Relaxed structures from a DFT study of interstitial O in ZnO (P63mc)

They can include metastable forms, forms that only their symmetry keeps from distorting, and reference structures, such as a clean host or a free molecule. Many lattices were held, and may come from another functional. Learned potentials proposed many of the starting structures, and made any amorphous part.

A supercell with the defect (37 O and 36 Zn atoms), relaxed in r2SCAN:
73
Lattice="1.6177 -8.4059 -5.2115 -1.6177 8.4059 -5.2115 9.7063 0 -5.2115" pbc="T T T"
O 8.097 -0.916 -13.633
Zn 9.714 -1.859 -13.023
Zn 8.127 0.953 -13.022
O 9.645 -1.976 -11.054
O 6.494 -1.824 -11.051
O 8.051 6.564 -11.08
O 8.063 -4.71 -11.045
O 4.877 0.903 -11.027
O 8.084 0.966 -11.043
O 6.463 3.737 -11.034
Zn 1.623 -0.954 -10.535
Zn 3.246 1.847 -10.501
Zn 9.674 -3.817 -10.396
Zn 6.519 -3.669 -10.414
Zn 4.86 -0.953 -10.396
Zn 8.122 -0.906 -10.434
Zn 6.447 1.875 -10.4
Zn 4.86 4.688 -10.402
Zn 8.044 4.73 -10.411
O 1.615 -1.017 -8.567
O 3.242 -3.751 -8.46
O 8.083 -0.917 -8.459
O -0.007 1.894 -8.512
O 3.247 1.89 -8.506
O 8.108 -6.536 -8.422
O 6.491 -3.708 -8.44
O 9.695 -3.742 -8.432
O 4.844 -0.934 -8.423
O 6.44 1.868 -8.43
O 1.624 4.657 -8.423
O 4.861 4.686 -8.433
O 8.068 4.675 -8.442
O 4.938 -6.494 -8.337
Zn 1.62 0.904 -8.108
Zn 6.518 -7.5 -7.78
Zn 8.081 -4.672 -7.794
Zn 1.61 -4.61 -7.785
Zn 4.87 -4.615 -7.787
Zn 3.219 -1.875 -7.829
Zn 9.682 -1.869 -7.832
Zn 6.476 -1.847 -7.804
Zn 4.817 0.937 -7.814
Zn 8.038 0.923 -7.781
Zn -0.004 3.733 -7.816
Zn 3.251 3.731 -7.815
Zn 6.465 3.733 -7.806
Zn 1.641 6.531 -7.821
Zn 4.859 6.549 -7.81
O 1.592 0.354 -6.258
O 3.243 -7.481 -5.917
O 3.291 -1.98 -5.856
O 1.648 6.529 -5.858
O 1.621 -4.664 -5.818
O 4.891 -4.678 -5.823
O 6.472 -1.859 -5.831
O 4.855 0.928 -5.834
O 8.069 0.922 -5.816
O -0.046 3.83 -5.848
O 3.292 3.819 -5.846
Zn 1.623 -6.554 -5.295
O 1.619 1.424 -5.253
Zn 3.268 -3.814 -5.177
Zn 1.62 -1.24 -5.165
Zn 4.831 -0.946 -5.224
Zn 8.075 -0.93 -5.181
Zn 6.476 1.848 -5.179
Zn 1.625 4.66 -5.225
Zn -0.21 2.046 -5.082
Zn 3.453 2.03 -5.091
O 1.622 -0.962 -3.242
O 4.861 -0.935 -3.249
O -0.078 1.915 -3.118
Zn 1.621 0.966 -2.749

A supercell with the defect (37 O and 36 Zn atoms), relaxed in HSE06:
73
Lattice="1.6177 -8.4059 -5.2115 -1.6177 8.4059 -5.2115 9.7063 0 -5.2115" pbc="T T T"
O 8.096 -0.916 -13.635
Zn 9.712 -1.861 -13.025
Zn 8.125 0.953 -13.021
O 9.646 -1.971 -11.052
O 6.492 -1.825 -11.05
O 8.049 6.563 -11.081
O 8.064 -4.706 -11.043
O 4.876 0.905 -11.029
O 8.084 0.968 -11.04
O 6.462 3.737 -11.034
Zn 1.621 -0.959 -10.531
Zn 3.249 1.849 -10.496
Zn 9.675 -3.812 -10.399
Zn 6.516 -3.669 -10.415
Zn 4.858 -0.951 -10.399
Zn 8.118 -0.905 -10.433
Zn 6.446 1.876 -10.401
Zn 4.859 4.687 -10.404
Zn 8.044 4.73 -10.413
O 1.615 -1.022 -8.565
O 3.243 -3.754 -8.457
O 8.082 -0.917 -8.457
O -0.005 1.892 -8.507
O 3.247 1.887 -8.501
O 8.108 -6.536 -8.422
O 6.49 -3.709 -8.438
O 9.697 -3.742 -8.433
O 4.844 -0.935 -8.424
O 6.442 1.867 -8.429
O 1.624 4.656 -8.424
O 4.86 4.685 -8.433
O 8.068 4.673 -8.442
O 4.934 -6.499 -8.34
Zn 1.62 0.897 -8.109
Zn 6.517 -7.499 -7.782
Zn 8.082 -4.671 -7.796
Zn 1.61 -4.615 -7.785
Zn 4.872 -4.621 -7.788
Zn 3.221 -1.879 -7.83
Zn 9.683 -1.869 -7.834
Zn 6.475 -1.848 -7.805
Zn 4.819 0.935 -7.812
Zn 8.041 0.926 -7.783
Zn -0.003 3.734 -7.816
Zn 3.251 3.73 -7.814
Zn 6.464 3.733 -7.808
Zn 1.641 6.529 -7.821
Zn 4.86 6.549 -7.812
O 1.596 0.365 -6.252
O 3.244 -7.482 -5.902
O 3.291 -1.977 -5.854
O 1.647 6.529 -5.859
O 1.62 -4.664 -5.818
O 4.889 -4.678 -5.823
O 6.472 -1.859 -5.83
O 4.856 0.931 -5.83
O 8.071 0.924 -5.817
O -0.047 3.831 -5.846
O 3.291 3.819 -5.844
Zn 1.622 -6.552 -5.289
O 1.618 1.428 -5.291
Zn 3.268 -3.811 -5.179
Zn 1.621 -1.234 -5.169
Zn 4.833 -0.945 -5.223
Zn 8.076 -0.927 -5.184
Zn 6.478 1.85 -5.182
Zn 1.624 4.662 -5.224
Zn -0.204 2.045 -5.083
Zn 3.447 2.028 -5.092
O 1.622 -0.96 -3.242
O 4.861 -0.935 -3.246
O -0.072 1.911 -3.121
Zn 1.622 0.963 -2.734

A supercell with the defect (37 O and 36 Zn atoms), relaxed in PBEsol:
73
Lattice="1.6177 -8.4059 -5.2115 -1.6177 8.4059 -5.2115 9.7063 0 -5.2115" pbc="T T T"
O 8.096 -0.916 -13.636
Zn 9.711 -1.862 -13.024
Zn 8.127 0.952 -13.021
O 9.642 -1.978 -11.056
O 6.495 -1.822 -11.051
O 8.05 6.566 -11.081
O 8.062 -4.708 -11.045
O 4.877 0.906 -11.028
O 8.087 0.969 -11.042
O 6.462 3.738 -11.036
Zn 1.621 -0.952 -10.529
Zn 3.244 1.845 -10.496
Zn 9.676 -3.818 -10.396
Zn 6.519 -3.666 -10.412
Zn 4.861 -0.95 -10.398
Zn 8.123 -0.903 -10.432
Zn 6.449 1.878 -10.399
Zn 4.859 4.689 -10.404
Zn 8.043 4.732 -10.411
O 1.615 -1.023 -8.562
O 3.242 -3.755 -8.459
O 8.084 -0.917 -8.459
O -0.004 1.892 -8.509
O 3.245 1.888 -8.504
O 8.109 -6.537 -8.422
O 6.49 -3.708 -8.439
O 9.696 -3.744 -8.433
O 4.844 -0.935 -8.425
O 6.44 1.867 -8.43
O 1.623 4.657 -8.424
O 4.859 4.686 -8.435
O 8.067 4.673 -8.443
O 4.937 -6.497 -8.341
Zn 1.621 0.897 -8.097
Zn 6.517 -7.499 -7.78
Zn 8.081 -4.673 -7.796
Zn 1.609 -4.614 -7.784
Zn 4.871 -4.619 -7.786
Zn 3.222 -1.88 -7.83
Zn 9.685 -1.87 -7.832
Zn 6.477 -1.846 -7.804
Zn 4.817 0.934 -7.813
Zn 8.039 0.925 -7.781
Zn -0.003 3.732 -7.817
Zn 3.251 3.73 -7.815
Zn 6.463 3.733 -7.807
Zn 1.64 6.529 -7.82
Zn 4.859 6.549 -7.81
O 1.592 0.351 -6.247
O 3.243 -7.483 -5.921
O 3.295 -1.982 -5.858
O -0.045 3.838 -5.85
O 1.647 6.533 -5.858
O 1.621 -4.667 -5.818
O 4.89 -4.68 -5.823
O 6.47 -1.858 -5.832
O 4.852 0.93 -5.834
O 8.07 0.924 -5.816
O 3.291 3.826 -5.848
Zn 1.627 -6.557 -5.289
O 1.618 1.431 -5.264
Zn 3.268 -3.815 -5.177
Zn 1.621 -1.249 -5.17
Zn 4.831 -0.944 -5.221
Zn 8.074 -0.928 -5.183
Zn 6.475 1.849 -5.179
Zn 1.625 4.666 -5.223
Zn 3.453 2.037 -5.092
Zn -0.21 2.056 -5.081
O 1.622 -0.965 -3.246
O 4.86 -0.935 -3.248
O -0.076 1.912 -3.121
Zn 1.622 0.962 -2.753

A supercell with the defect (37 O and 36 Zn atoms), relaxed in RPBE:
73
Lattice="1.6177 -8.4059 -5.2115 -1.6177 8.4059 -5.2115 9.7063 0 -5.2115" pbc="T T T"
O 8.099 -0.914 -13.627
Zn 9.717 -1.856 -13.021
Zn 8.138 0.958 -13.023
O 9.64 -1.99 -11.054
O 6.498 -1.815 -11.051
O 8.046 6.571 -11.083
O 8.056 -4.719 -11.046
O 4.877 0.898 -11.023
O 8.086 0.97 -11.047
O 6.464 3.736 -11.033
Zn 1.623 -0.951 -10.544
Zn 3.244 1.842 -10.506
Zn 9.67 -3.833 -10.392
Zn 6.525 -3.659 -10.413
Zn 4.861 -0.958 -10.39
Zn 8.132 -0.898 -10.439
Zn 6.447 1.875 -10.4
Zn 4.862 4.689 -10.401
Zn 8.04 4.739 -10.411
O 1.615 -1.017 -8.572
O 3.243 -3.756 -8.463
O 8.084 -0.915 -8.465
O -0.001 1.898 -8.52
O 3.247 1.894 -8.508
O 8.111 -6.539 -8.419
O 6.493 -3.705 -8.44
O 9.694 -3.743 -8.428
O 4.844 -0.939 -8.418
O 6.437 1.867 -8.43
O 1.625 4.659 -8.419
O 4.862 4.689 -8.432
O 8.066 4.677 -8.443
O 4.947 -6.494 -8.335
Zn 1.624 0.906 -8.104
Zn 6.523 -7.506 -7.776
Zn 8.079 -4.675 -7.794
Zn 1.61 -4.603 -7.781
Zn 4.873 -4.612 -7.787
Zn 3.215 -1.879 -7.833
Zn 9.683 -1.868 -7.836
Zn 6.481 -1.845 -7.802
Zn 4.814 0.933 -7.819
Zn 8.031 0.92 -7.777
Zn -0.002 3.732 -7.819
Zn 3.254 3.732 -7.815
Zn 6.466 3.732 -7.808
Zn 1.643 6.533 -7.817
Zn 4.86 6.551 -7.809
O 1.555 0.353 -6.246
O 3.246 -7.483 -5.935
O 3.292 -1.987 -5.861
O -0.048 3.841 -5.854
O 1.65 6.527 -5.854
O 1.622 -4.664 -5.815
O 4.895 -4.68 -5.822
O 6.471 -1.858 -5.83
O 4.851 0.919 -5.841
O 8.068 0.921 -5.812
O 3.296 3.825 -5.849
Zn 1.63 -6.56 -5.304
Zn 3.271 -3.822 -5.172
Zn 1.619 -1.258 -5.16
Zn 4.826 -0.95 -5.226
Zn 8.072 -0.93 -5.173
O 1.617 1.435 -5.248
Zn 6.469 1.84 -5.176
Zn 1.626 4.656 -5.227
Zn 3.466 2.036 -5.092
Zn -0.224 2.064 -5.072
O 4.861 -0.937 -3.253
O 1.624 -0.96 -3.238
O -0.084 1.917 -3.107
Zn 1.623 0.971 -2.769
